Relaxed crystal structures

CaZr(BO3)2 (R-3), relaxed in HSE06:
{"group": "R-3", "cell": {"a": 4.93, "c": 16.215}, "sites": [["Ca", "3a", 0, 0, 0], ["Zr", "3b", 0, 0, 0.5], ["B", "6c", 0, 0, 0.243], ["O", "18f", 0.0346, 0.2942, 0.2436]]}

LaSc(BO3)2 (R-3), relaxed in HSE06:
{"group": "R-3", "cell": {"a": 4.964, "c": 16.592}, "sites": [["La", "3a", 0, 0, 0], ["Sc", "3b", 0, 0, 0.5], ["B", "6c", 0, 0, 0.2412], ["O", "18f", 0.0384, 0.4133, 0.9101]]}
